Relaxed surfaces of PbS (Fm-3m)

Miller indices refer to the conventional cell with roughly a = 6.0 Å. A slab's termination, or an adsorbate's site, needn't be the most stable one. Unless it was free, the lattice is the bulk crystal's, which may come from another functional.

A (100) slab (5 Pb and 5 S atoms), relaxed in r2SCAN:
10
Lattice="4.2244 0 0 0 4.2244 0 0 0 26.3685" pbc="T T F"
Pb 0 0 7.31
S 2.112 2.112 7.345
S 0 0 10.094
Pb 2.112 2.112 10.134
Pb 0 0 13.184
S 2.112 2.112 13.184
Pb 2.112 2.112 16.235
S 0 0 16.275
S 2.112 2.112 19.023
Pb 0 0 19.059

A (210) slab (12 Pb and 12 S atoms), relaxed in r2SCAN:
24
Lattice="5.9742 0 0 -2.9871 6.6794 0 0 0 29.1147" pbc="T T F"
S 0 6.661 7.336
Pb 0 0.025 7.38
S 0 2.484 8.522
Pb 2.987 2.46 8.497
Pb 0 5.343 9.73
S 2.987 5.431 9.815
S 2.987 1.364 11.042
Pb 0 1.345 11.154
Pb 2.987 4.008 12.59
S 0 3.989 12.654
Pb 0 6.632 13.922
S 2.987 6.626 13.934
Pb 0 2.719 15.193
S 2.987 2.725 15.18
Pb 2.987 5.343 16.525
S 0 5.363 16.461
Pb 2.987 1.327 17.96
S 0 1.307 18.073
S 2.987 3.921 19.3
Pb 0 4.008 19.385
Pb 0 0.212 20.618
S 2.987 0.188 20.593
Pb 2.987 2.646 21.735
S 0 2.691 21.779

A (110) slab (14 Pb and 14 S atoms), relaxed in r2SCAN:
28
Lattice="5.9742 0 0 0 8.4488 0 0 0 29.2055" pbc="T T F"
S 2.987 8.426 7.348
Pb 0 8.429 7.399
Pb 2.987 1.946 9.229
S 0 1.954 9.242
Pb 2.987 6.438 9.238
S 0 6.439 9.301
S 2.987 8.413 11.223
Pb 0 4.273 11.418
Pb 0 8.428 11.35
S 2.987 4.245 11.564
Pb 2.987 6.24 13.537
S 0 6.252 13.458
S 0 2.168 13.595
Pb 2.987 2.164 13.563
Pb 0 4.173 15.642
S 2.987 4.169 15.611
Pb 0 0.097 15.668
S 2.987 0.084 15.748
S 0 2.092 17.642
Pb 2.987 2.064 17.787
Pb 2.987 6.358 17.855
S 0 6.373 17.982
S 2.987 8.346 19.905
Pb 0 4.39 19.976
S 2.987 4.382 19.963
Pb 0 8.348 19.967
Pb 2.987 6.357 21.807
S 0 6.36 21.858

A (311) slab (18 Pb and 18 S atoms), relaxed in r2SCAN:
36
Lattice="7.3169 0 0 2.439 8.0891 0 0 0 30.6317" pbc="T T F"
Pb 2.642 8.07 7.495
S 2.342 1.347 8.231
S 3.611 5.674 8.232
Pb 4.894 3.049 9.049
Pb 5.991 7.006 9.036
S 6.153 0.435 9.861
S 7.275 4.341 9.963
Pb 1.232 1.897 10.739
Pb 2.407 5.839 10.714
S 3.765 3.311 11.492
S 4.987 7.294 11.581
Pb 4.9 0.721 12.641
Pb 6.128 4.778 12.553
S 7.276 2.187 13.629
S 8.481 6.294 13.635
Pb 3.637 7.712 14.448
Pb 2.445 3.698 14.467
S 3.658 1.103 15.316
S 4.878 5.148 15.316
Pb 6.119 2.584 16.184
Pb 7.311 6.597 16.165
S 0.041 0.019 17.003
S 1.275 4.001 16.996
Pb 2.417 1.485 17.99
Pb 3.628 5.518 18.078
S 4.769 3.001 19.051
S 5.991 6.984 19.14
Pb 6.085 0.309 19.892
Pb 7.349 4.456 19.918
S 2.481 5.954 20.669
S 1.164 1.772 20.77
Pb 3.765 3.289 21.596
Pb 4.862 7.247 21.582
S 4.975 0.859 22.401
S 6.145 4.621 22.399
Pb 7.114 2.226 23.137
